Relaxed crystal structures

CsNaTiSe3 (Cmcm), relaxed in r2SCAN+rVV10:
{"group": "Cmcm", "cell": {"a": 7.495, "b": 13.434, "c": 7.097}, "sites": [["Cs", "4c", 0, 0.2547, 0.25], ["Na", "4c", 0, 0.5688, 0.25], ["Ti", "4c", 0, 0.948, 0.25], ["Se", "4c", 0, 0.7761, 0.25], ["Se", "8e", 0.2245, 0, 0]]}

KNaGa2Se4 (I422), relaxed in r2SCAN+rVV10:
{"group": "I422", "cell": {"a": 7.762, "c": 6.425}, "sites": [["Na", "2a", 0, 0, 0], ["K", "2b", 0, 0, 0.5], ["Ga", "4c", 0, 0.5, 0], ["Se", "8j", 0.1664, 0.6664, 0.25]]}

NaAlGeSe4 (I222), relaxed in r2SCAN+rVV10:
{"group": "I222", "cell": {"a": 7.573, "b": 7.924, "c": 6.143}, "sites": [["Na", "2a", 0, 0, 0], ["Al", "2d", 0, 0.5, 0], ["Ge", "2b", 0.5, 0, 0], ["Se", "8k", 0.173, 0.6599, 0.2543]]}

Na2ZnTiSe4 (I-42m), no spin, relaxed in r2SCAN+rVV10:
{"group": "I-42m", "cell": {"a": 7.577, "c": 6.321}, "sites": [["Na", "4c", 0, 0.5, 0], ["Ti", "2a", 0, 0, 0], ["Zn", "2b", 0, 0, 0.5], ["Se", "8i", 0.174, 0.174, 0.2415]]}

Na2AgVSe4 (I-42m), no spin, relaxed in r2SCAN+rVV10:
{"group": "I-42m", "cell": {"a": 7.494, "c": 6.468}, "sites": [["Na", "4c", 0, 0.5, 0], ["V", "2a", 0, 0, 0], ["Ag", "2b", 0, 0, 0.5], ["Se", "8i", 0.178, 0.178, 0.2045]]}

NaTlAl2Se4 (I422), relaxed in r2SCAN+rVV10:
{"group": "I422", "cell": {"a": 7.856, "c": 6.327}, "sites": [["Na", "2a", 0, 0, 0], ["Tl", "2b", 0, 0, 0.5], ["Al", "4c", 0, 0.5, 0], ["Se", "8j", 0.1638, 0.6638, 0.25]]}

KNaAl2Se4 (P4/mcc), relaxed in r2SCAN+rVV10:
{"group": "P4/mcc", "cell": {"a": 7.778, "c": 6.354}, "sites": [["Na", "2a", 0, 0, 0.25], ["K", "2c", 0.5, 0.5, 0.25], ["Al", "4f", 0, 0.5, 0.25], ["Se", "8m", 0.1585, 0.3287, 0]]}

KNaAl2Se4 (C2), relaxed in r2SCAN+rVV10:
{"group": "C2", "cell": {"a": 8.791, "b": 9.657, "c": 6.218, "beta": 124.55}, "sites": [["K", "2a", 0, 0.357, 0], ["Na", "2b", 0, 0.5925, 0.5], ["Al", "2a", 0, 0.9528, 0], ["Al", "2b", 0, -0.0296, 0.5], ["Se", "4c", 0.1877, 0.0887, 0.9129], ["Se", "4c", 0.8166, 0.8321, 0.5945]]}

KAlSe2 (C2/c), no spin, relaxed in r2SCAN+rVV10:
{"group": "C2/c", "cell": {"a": 7.986, "b": 11.013, "c": 6.063, "beta": 119.4}, "sites": [["K", "4e", 0, 0.3668, 0.25], ["Al", "4e", 0, 0.9935, 0.25], ["Se", "8f", 0.1938, 0.1151, 0.1345]]}
